Hexagonal InAl3Se4 from first principles

This crystal was modelled from InAl3Te4 (P63mc; itself a constructed crystal) by replacing Te by Se.

How was it computed?
Structure relaxed by r2SCAN+D3(BJ) in the program VASP. Also run on that structure: the hybrid HSE06+D3(BJ) (VASP). Relaxed separately: rev-vdW-DF2 (VASP).

Computing times, on virtual CPUs of a shared AMD EPYC server
Method | k-points | One run
r2SCAN+D3(BJ) (VASP) | 7×7×1 | 3.7 min on 2 CPUs
rev-vdW-DF2 (VASP) | 7×7×1 | 2.1 min on 4 CPUs
SCAN (VASP) | 7×7×1 | 34 min on 1 CPU
TASK (VASP) | 7×7×1 | 31 min on 1 CPU
B1WC (VASP) | 4×4×1 | 2.5 min on 12 CPUs
HSE06+D3(BJ) (VASP) | 4×4×1 | 3.8 min on 12 CPUs
One run is the wall time to compute the 16-atom cell from scratch, at fixed geometry with those k-points, plus any analysis of its bands, orbitals and charges, which differs between methods.

Optical values are for the mean permittivity over polarisations, from direct transitions, broadened by 0.1 eV or more, and lack excitons, local fields and phonons. They have a k-mesh of their own (10×10×2), which can leave them a few per cent off. For HSE06+D3(BJ) they come from the transitions of r2SCAN+D3(BJ), all moved by the difference between the direct gaps, which can jump by a few tenths of an eV where that gap changes its k-point or its bands. The onset of absorption is not the band gap. In tests on known crystals, it was typically 23% too low in PBEsol and 8% too low in r2SCAN, but 9% too high with the hybrid HSE06. In tests on transparent crystals, the index at 589 nm was typically 11% too high in PBEsol and 6% too high in r2SCAN, and 3 or 4% off with the hybrid HSE06.

What does the calculation predict?
Property | Method and value
Band gap (eV) | r2SCAN+D3(BJ) gives 1.43, HSE06+D3(BJ) gives 1.79, rev-vdW-DF2 gives 1.09
Formation energy (eV/atom) | r2SCAN+D3(BJ) gives −0.761, rev-vdW-DF2 gives −0.657
Volume per atom (Å³) | r2SCAN+D3(BJ) gives 25.92, rev-vdW-DF2 gives 26.18
Onset of strong absorption (10 per μm), in eV | r2SCAN+D3(BJ) gives 3.03, HSE06+D3(BJ) gives 3.30, rev-vdW-DF2 gives 2.64
Reflectance at 589 nm (%) | r2SCAN+D3(BJ) gives 23.5, HSE06+D3(BJ) gives 21.7, rev-vdW-DF2 gives 28.2

In r2SCAN+D3(BJ) the gap is indirect; the valence edge is mainly Se p.

What is known of its stability?
At 0 K, the machine-learned potential MACE-MPA-0+D3(BJ) finds no imaginary vibration in a supercell of 64 atoms.

Where are the atoms?
The crystal is hexagonal, P63mc (No. 186), with a = 3.803 Å, c = 33.111 Å. Its sites are Al 2a (0, 0, 0.0777), 2b (1/3, 2/3, 0.2460), 2b (1/3, 2/3, 0.3235); In 2a (0, 0, 0.4975); Se 2a (0, 0, 0.2122), 2a (0, 0, 0.3568), 2b (1/3, 2/3, 0.1110), 2b (2/3, 1/3, 0.4553).